Relaxed structures: P21/m PbTi3O7(001) on P63/m Si3N4(0001)

2 cells of PbTi3O7(001) on 1 of Si3N4(0001), with [110] along [11-20]; the film is strained by −0.1% and −0.2% in the plane and +0.3% along its normal. The learned potential PET-MAD placed the film on the substrate, for up to three pairs of terminations. DFT then relaxed up to 6 Å on each side of the interface, with the rest of the substrate held and the rest of the film rigid, and the same atoms of each slab alone.

The interface (52 N, 56 O, 8 Pb, 39 Si and 24 Ti atoms), relaxed in r2SCAN+rVV10:
179
Lattice="7.5971 0 0 -3.7985 6.5793 0 0 0 53.76" pbc="T T F"
N -0.004 4.39 7.143
N 5.223 0.261 7.336
N 1.411 1.934 7.342
N 4.756 4.396 7.34
Si 0.042 2.711 7.609
Si -1.481 5.187 7.611
Si 1.431 5.266 7.606
Si 5.189 1.179 8.741
Si 2.226 1.498 8.742
Si 3.978 3.906 8.743
N 3.799 2.194 8.799
N -1.04 2.274 8.839
N 2.345 4.546 8.84
N -1.315 6.343 8.841
N 5.251 0.237 10.261
N 1.377 1.915 10.262
Si -0.185 2.654 10.313
N -0.002 4.386 10.259
N 4.764 4.431 10.263
Si 1.59 5.095 10.315
Si -1.41 5.412 10.315
Si 5.178 1.157 11.724
Si 2.211 1.518 11.724
N -1.023 2.185 11.738
N 3.799 2.193 11.729
Si 4.006 3.905 11.725
N 2.416 4.599 11.738
N -1.394 6.373 11.739
N 5.205 0.201 13.18
N 1.37 1.972 13.18
Si -0.215 2.672 13.18
N 0 4.386 13.18
N 4.821 4.407 13.18
Si 1.592 5.057 13.18
Si -1.377 5.43 13.18
Si 5.176 1.149 14.632
Si 2.206 1.522 14.632
N -1.022 2.172 14.632
N 3.799 2.193 14.632
Si 4.014 3.907 14.632
N 2.428 4.608 14.632
N -1.406 6.378 14.632
N 5.205 0.201 16.083
N 1.37 1.972 16.083
Si -0.215 2.672 16.083
N 0 4.386 16.083
N 4.821 4.407 16.083
Si 1.592 5.057 16.083
Si -1.377 5.43 16.083
Si 5.176 1.149 17.535
Si 2.206 1.522 17.535
N -1.022 2.172 17.535
N 3.799 2.193 17.535
Si 4.014 3.907 17.535
N 2.428 4.608 17.535
N -1.406 6.378 17.535
N 5.205 0.201 18.986
N 1.37 1.972 18.986
Si -0.215 2.672 18.986
N 0 4.386 18.986
N 4.821 4.407 18.986
Si 1.592 5.057 18.986
Si -1.377 5.43 18.986
Si 5.185 1.15 20.443
Si 2.212 1.517 20.433
N -1.012 2.176 20.442
N 3.803 2.192 20.444
Si 4.006 3.907 20.441
N 2.423 4.609 20.441
N -1.407 6.372 20.432
N 5.217 0.22 21.89
N 1.394 1.953 21.895
Si -0.192 2.659 21.889
N 0.001 4.379 21.891
N 4.795 4.415 21.907
Si 1.585 5.079 21.889
Si -1.385 5.409 21.868
Si 2.275 1.493 23.33
N -1.009 2.185 23.35
N -1.381 6.35 23.309
Si 5.194 1.138 23.404
N 3.828 2.219 23.401
Si 3.972 3.925 23.363
N 2.371 4.563 23.36
Si -0.119 2.622 24.739
Si 1.473 5.178 24.725
N 5.179 0.217 24.769
N 1.42 1.893 24.751
N 4.743 4.521 24.839
Si -1.343 5.42 24.756
N -0.047 4.323 24.858
O -1.143 6.419 26.054
O -0.435 1.961 26.245
O 2.068 4.779 26.257
Ti 1.513 1.167 26.525
Ti 3.913 4.332 26.526
O -3.298 5.965 27.249
O 2.609 2.464 27.3
O 5.126 3.319 27.451
Ti -1.084 2.399 27.924
Ti 1.235 5.463 27.927
O 0.177 3.913 28.247
O 5.806 0.609 28.266
O 0.763 1.393 28.685
O 2.658 4.67 28.786
Ti 2.052 2.76 29.092
Ti 3.97 6.19 29.165
O 0.359 5.97 29.645
O -2.263 5.349 29.842
O 3.401 2.006 29.918
O -1.51 2.668 29.86
Ti 5.065 1.05 30.175
Ti -0.578 4.332 30.184
O 6.759 0.078 30.769
O 1.069 3.399 30.77
O 4.82 1.211 31.954
O -0.878 4.501 31.954
Pb 2.382 0.416 32.213
Pb 4.281 3.705 32.213
Ti 6.43 0.258 32.736
Ti 0.732 3.547 32.736
O -0.402 2.035 33.03
O 1.497 5.325 33.03
O 2.289 2.696 33.233
O -3.409 5.986 33.233
O 4.978 3.28 34.402
O -0.72 6.57 34.402
O 5.769 0.658 34.604
O 0.072 3.948 34.604
Ti -1.057 2.437 34.894
Ti 0.842 5.727 34.894
Pb 2.991 2.28 35.424
Pb -2.707 5.569 35.424
O 0.548 1.476 35.682
O 2.447 4.766 35.682
O -1.389 2.606 36.863
O 0.51 5.896 36.863
Ti 0.297 1.6 37.481
Ti 2.197 4.89 37.481
O 1.966 0.629 37.744
O 3.865 3.919 37.744
O 1.195 3.289 37.893
O 3.094 6.578 37.893
Ti 5.286 3.163 38.449
Ti -0.412 6.453 38.449
O 4.551 1.377 38.919
O -1.147 4.667 38.919
O -0.501 2.077 39.366
O 1.398 5.366 39.366
Ti 6.36 0.291 39.831
Ti 0.662 3.581 39.831
O 2.854 0.165 40.388
O 4.753 3.455 40.388
O 2.081 2.817 40.535
O 3.98 6.107 40.535
Ti 3.75 1.859 40.799
Ti -1.948 5.149 40.799
O 5.456 0.842 41.416
O -0.242 4.132 41.416
O 3.526 1.976 42.593
O -2.172 5.266 42.593
Pb 1.141 1.15 43.201
Pb 3.041 4.44 43.201
Ti 5.153 1.026 43.313
Ti -0.544 4.315 43.313
O 5.916 2.781 43.587
O 0.219 6.07 43.587
O 6.661 0.16 44.047
O 0.963 3.45 44.047
O 4.467 1.423 45.107
O -1.23 4.712 45.107
Ti 5.266 3.155 45.406
Ti -0.432 6.444 45.406
O 1.777 0.779 45.453
O 3.677 4.069 45.453
Pb 6.799 0.086 46.358
Pb 1.101 3.376 46.358
O -1.156 2.479 46.615
O 0.743 5.768 46.615

The strained slab of P21/m PbTi3O7(001) alone (56 O, 8 Pb and 24 Ti atoms), relaxed in r2SCAN+rVV10:
88
Lattice="7.5971 0 0 -3.7985 6.5793 0 0 0 33.6" pbc="T T F"
O 0.161 1.699 6.673
O 2.061 4.988 6.673
O 5.197 3.177 7.167
O -0.501 6.467 7.167
Ti 1.59 0.873 7.391
Ti 3.489 4.163 7.391
O 2.601 2.483 7.696
O -3.097 5.772 7.696
Ti -1.047 2.397 7.962
Ti 0.853 5.686 7.962
O 5.887 0.586 8.55
O 0.189 3.876 8.55
O 0.962 1.236 9.155
O 2.86 4.527 9.154
Ti 2.04 2.807 9.581
Ti 3.939 6.097 9.581
O -1.532 2.677 9.955
O 0.367 5.967 9.955
O 3.424 2.011 10.294
O -2.275 5.3 10.294
Ti 5.096 1.044 10.432
Ti -0.602 4.334 10.432
O 6.774 0.07 11.091
O 1.076 3.36 11.091
O 4.859 1.18 12.259
O -0.839 4.47 12.259
Pb 2.421 0.385 12.518
Pb 4.32 3.674 12.518
Ti 6.469 0.227 13.041
Ti 0.771 3.517 13.041
O -0.363 2.004 13.335
O 1.536 5.294 13.335
O 2.328 2.665 13.539
O -3.369 5.955 13.539
O 5.017 3.249 14.708
O -0.681 6.539 14.708
O 5.808 0.627 14.91
O 0.111 3.917 14.91
Ti -1.018 2.406 15.2
Ti 0.881 5.696 15.2
Pb 3.03 2.249 15.729
Pb -2.668 5.538 15.729
O 0.587 1.446 15.987
O 2.486 4.735 15.987
O -1.35 2.575 17.168
O 0.549 5.865 17.168
Ti 0.336 1.569 17.787
Ti 2.236 4.859 17.787
O 2.005 0.598 18.049
O 3.904 3.888 18.049
O 1.234 3.258 18.199
O 3.133 6.547 18.199
Ti 5.325 3.132 18.755
Ti -0.373 6.422 18.755
O 4.59 1.346 19.225
O -1.108 4.636 19.225
O -0.462 2.046 19.671
O 1.437 5.335 19.671
Ti 6.399 0.26 20.136
Ti 0.701 3.55 20.136
O 2.893 0.135 20.694
O 4.793 3.424 20.694
O 2.12 2.786 20.84
O 4.019 6.076 20.84
Ti 3.789 1.829 21.105
Ti -1.909 5.118 21.105
O 5.495 0.811 21.721
O -0.202 4.101 21.721
O 3.565 1.945 22.899
O -2.133 5.235 22.899
Pb 1.181 1.119 23.506
Pb 3.08 4.409 23.506
Ti 5.192 0.995 23.619
Ti -0.505 4.284 23.619
O 5.955 2.75 23.892
O 0.258 6.04 23.892
O 6.7 0.129 24.352
O 1.002 3.419 24.352
O 4.506 1.392 25.413
O -1.191 4.681 25.413
Ti 5.305 3.124 25.711
Ti -0.393 6.413 25.711
O 1.817 0.748 25.759
O 3.716 4.038 25.759
Pb 6.838 0.055 26.663
Pb 1.14 3.345 26.663
O -1.117 2.448 26.921
O 0.782 5.737 26.921

The interface (52 N, 56 O, 8 Pb, 39 Si and 24 Ti atoms), relaxed in r2SCAN+rVV10:
179
Lattice="7.5971 0 0 -3.7985 6.5793 0 0 0 53.76" pbc="T T F"
N -0.004 4.39 6.991
N 5.223 0.261 7.184
N 1.411 1.934 7.19
N 4.756 4.396 7.187
Si 0.042 2.711 7.457
Si -1.481 5.187 7.459
Si 1.431 5.266 7.454
Si 5.189 1.179 8.589
Si 2.226 1.498 8.59
N 3.799 2.194 8.647
Si 3.978 3.906 8.591
N -1.04 2.274 8.687
N 2.345 4.546 8.688
N -1.315 6.343 8.689
N 5.251 0.237 10.109
N 1.377 1.915 10.11
N -0.002 4.386 10.107
N 4.764 4.431 10.111
Si -0.185 2.654 10.161
Si 1.59 5.095 10.163
Si -1.41 5.412 10.163
Si 5.178 1.157 11.572
Si 2.211 1.518 11.572
N -1.023 2.185 11.586
N 3.799 2.193 11.576
Si 4.006 3.905 11.573
N 2.416 4.599 11.586
N -1.394 6.373 11.587
N 5.205 0.201 13.028
N 1.37 1.972 13.028
Si -0.215 2.672 13.028
N 0 4.386 13.028
N 4.821 4.407 13.028
Si 1.592 5.057 13.028
Si -1.377 5.43 13.028
Si 5.176 1.149 14.48
Si 2.206 1.522 14.48
N -1.022 2.172 14.48
N 3.799 2.193 14.48
Si 4.014 3.907 14.48
N 2.428 4.608 14.48
N -1.406 6.378 14.48
N 5.205 0.201 15.931
N 1.37 1.972 15.931
Si -0.215 2.672 15.931
N 0 4.386 15.931
N 4.821 4.407 15.931
Si 1.592 5.057 15.931
Si -1.377 5.43 15.931
Si 5.176 1.149 17.382
Si 2.206 1.522 17.382
N -1.022 2.172 17.382
N 3.799 2.193 17.382
Si 4.014 3.907 17.382
N 2.428 4.608 17.382
N -1.406 6.378 17.382
N 5.205 0.201 18.834
N 1.37 1.972 18.834
Si -0.215 2.672 18.834
N 0 4.386 18.834
N 4.821 4.407 18.834
Si 1.592 5.057 18.834
Si -1.377 5.43 18.834
Si 5.186 1.161 20.289
Si 2.203 1.505 20.293
N -1.009 2.182 20.306
N 3.796 2.184 20.295
Si 4.013 3.894 20.281
N 2.427 4.595 20.253
N -1.413 6.36 20.298
N 5.224 0.215 21.734
N 1.394 1.943 21.748
N 4.783 4.385 21.743
Si 1.572 5.07 21.652
Si -0.185 2.648 21.778
N -0.017 4.39 21.777
Si -1.425 5.418 21.764
N 2.355 4.543 23.089
Si 5.24 1.127 23.247
Si 2.205 1.491 23.247
Si 3.975 3.909 23.216
N -1.462 6.329 23.237
N -0.958 2.138 23.259
N 3.83 2.155 23.291
Si 1.266 5.112 24.254
N 5.193 0.123 24.63
N 1.515 2.16 24.63
Si -0.098 2.603 24.715
N 4.639 4.39 24.681
Si -1.586 5.353 24.707
N -0.11 4.35 24.798
Pb 3.561 2.5 25.993
O -1.507 6.324 25.997
O -0.722 2.185 26.195
Pb 2.521 6.471 26.929
O 1.91 3.837 27.582
Ti 0.373 2.948 27.67
Ti -1.218 6.313 27.794
O -0.795 4.451 27.918
O 4.176 0.48 28.013
O 1.207 1.163 27.956
O 4.72 3.213 29.411
O 2.859 6.545 29.36
O -0.135 2.615 29.475
O -2.083 5.864 29.529
Ti 0.602 0.802 29.834
Ti -1.397 4.093 29.832
Pb 2.631 4.148 29.999
Pb 4.698 0.971 30.343
O 2.241 1.742 30.567
O 0.277 5.091 30.581
O 0.294 0.671 31.768
O -1.591 3.908 31.778
Ti 1.99 1.646 32.372
Ti 0.091 4.936 32.372
O 3.658 2.618 32.635
O 1.759 5.907 32.635
O 0.988 3.248 32.784
O -0.911 6.537 32.784
Ti 6.978 0.083 33.34
Ti 5.079 3.373 33.34
O 6.244 1.869 33.81
O 4.344 5.159 33.81
O 1.191 1.17 34.257
O -0.708 4.46 34.257
Ti 0.455 2.956 34.722
Ti -1.444 6.245 34.722
O 4.547 3.081 35.279
O 2.648 6.371 35.279
O 3.774 0.43 35.426
O 1.874 3.719 35.426
Ti 5.443 1.387 35.69
Ti 3.543 4.677 35.69
O -0.461 2.399 36.312
O -2.361 5.689 36.312
O 5.193 1.274 37.491
O 3.294 4.563 37.491
Pb 2.755 2.069 37.75
Pb 0.856 5.359 37.75
Ti -0.794 2.227 38.273
Ti -2.693 5.517 38.273
O -0.029 0.45 38.567
O -1.928 3.739 38.567
O 0.763 3.079 38.771
O -1.136 6.368 38.771
O 3.452 2.494 39.94
O 1.553 5.784 39.94
O 6.142 1.827 40.142
O 4.243 5.116 40.142
Ti 6.913 0.048 40.432
Ti 5.014 3.337 40.432
Pb 3.364 0.205 40.961
Pb 1.465 3.495 40.961
O 0.921 1.008 41.219
O -0.978 4.298 41.219
O 4.717 3.183 42.379
O 2.818 6.473 42.379
Ti 0.7 0.877 43.045
Ti -1.199 4.167 43.045
O 2.372 1.836 43.164
O 0.472 5.126 43.164
O -0.268 2.503 43.52
O -2.168 5.793 43.52
Ti 3.753 2.629 43.885
Ti 1.854 5.919 43.885
O 4.829 1.058 44.301
O 2.93 4.347 44.301
O -0.091 0.412 44.931
O -1.99 3.702 44.931
Ti -0.767 2.214 45.516
Ti -2.666 5.504 45.516
O 3.175 2.296 45.758
O 1.275 5.585 45.758
Ti 4.184 0.68 46.059
Ti 2.285 3.97 46.059
O 0.59 3 46.319
O -1.309 6.29 46.319
O 5.604 1.509 46.793
O 3.705 4.798 46.793

The strained slab of P21/m PbTi3O7(001) alone (56 O, 8 Pb and 24 Ti atoms), relaxed in r2SCAN+rVV10:
88
Lattice="7.5971 0 0 -3.7985 6.5793 0 0 0 33.6" pbc="T T F"
O -0.719 2.241 6.701
O -2.621 5.532 6.702
Pb 4.623 3.143 6.938
Pb 2.711 6.425 6.939
O 3.978 0.56 7.837
O 2.074 3.86 7.836
Ti 0.478 2.934 7.886
Ti -1.422 6.224 7.887
O 1.289 1.209 8.18
O -0.617 4.495 8.178
O 4.79 3.235 9.244
O 2.892 6.526 9.242
O -0.162 2.566 9.7
O -2.061 5.855 9.7
Ti 0.6 0.811 9.975
Ti -1.3 4.1 9.975
Pb 4.597 0.928 10.096
Pb 2.698 4.218 10.095
O 2.228 1.759 10.692
O 0.328 5.048 10.692
O 0.297 0.629 11.871
O -1.602 3.918 11.872
Ti 2 1.638 12.493
Ti 0.1 4.928 12.493
O 3.668 2.609 12.755
O 1.769 5.899 12.755
O 0.998 3.239 12.905
O -0.901 6.529 12.905
Ti 6.988 0.075 13.461
Ti 5.089 3.365 13.461
O 6.253 1.861 13.931
O 4.354 5.151 13.931
O 1.201 1.162 14.377
O -0.698 4.451 14.377
Ti 0.465 2.947 14.843
Ti -1.434 6.237 14.843
O 4.556 3.073 15.4
O 2.657 6.362 15.4
O 3.783 0.421 15.546
O 1.884 3.711 15.546
Ti 5.452 1.379 15.811
Ti 3.553 4.668 15.811
O -0.451 2.391 16.432
O -2.351 5.68 16.432
O 5.203 1.265 17.612
O 3.304 4.555 17.612
Pb 2.765 2.061 17.871
Pb 0.866 5.35 17.871
Ti -0.784 2.219 18.394
Ti -2.683 5.508 18.394
O -0.019 0.441 18.688
O -1.919 3.731 18.688
O 0.773 3.07 18.891
O -1.126 6.36 18.891
O 3.462 2.486 20.06
O 1.562 5.775 20.06
O 6.152 1.818 20.262
O 4.253 5.108 20.262
Ti 6.923 0.039 20.552
Ti 5.024 3.329 20.552
Pb 3.374 0.197 21.082
Pb 1.475 3.486 21.082
O 0.931 1 21.34
O -0.968 4.29 21.34
O 4.727 3.175 22.5
O 2.828 6.464 22.5
Ti 0.71 0.869 23.165
Ti -1.189 4.158 23.165
O 2.381 1.828 23.285
O 0.482 5.117 23.285
O -0.259 2.495 23.64
O -2.158 5.784 23.64
Ti 3.763 2.621 24.005
Ti 1.864 5.911 24.005
O 4.839 1.049 24.422
O 2.94 4.339 24.422
O -0.081 0.404 25.051
O -1.98 3.694 25.051
Ti -0.757 2.206 25.636
Ti -2.656 5.495 25.636
O 3.184 2.287 25.878
O 1.285 5.577 25.878
Ti 4.194 0.672 26.18
Ti 2.295 3.961 26.18
O 0.6 2.992 26.439
O -1.299 6.282 26.439
O 5.614 1.5 26.913
O 3.715 4.79 26.913
